Relaxed surfaces of NpOSe (P4/nmm)

Miller indices refer to the conventional cell with roughly a = 3.9 Å, c = 6.9 Å. A slab's termination, or an adsorbate's site, needn't be the most stable one. Unless it was free, the lattice is the bulk crystal's, which may come from another functional.

A (100) slab (6 Np, 6 O and 6 Se atoms, net moment 18 μB), relaxed in r2SCAN:
18
Lattice="3.8761 0 0 0 7.0325 0 0 0 25.0457" pbc="T T F"
O 0.969 0.498 7.621
Se 2.907 4.51 7.573
Np 2.907 1.49 7.933
Np 0.969 5.752 9.396
O 2.907 0.033 9.551
Se 0.969 2.677 9.743
O 0.969 0.005 11.517
Se 2.907 4.51 11.523
Np 2.907 1.287 11.67
Np 0.969 5.746 13.375
Se 0.969 2.523 13.522
O 2.907 7.027 13.529
Se 2.907 4.356 15.303
O 0.969 6.999 15.495
Np 2.907 1.28 15.65
Np 0.969 5.543 17.112
O 2.907 6.535 17.425
Se 0.969 2.522 17.473
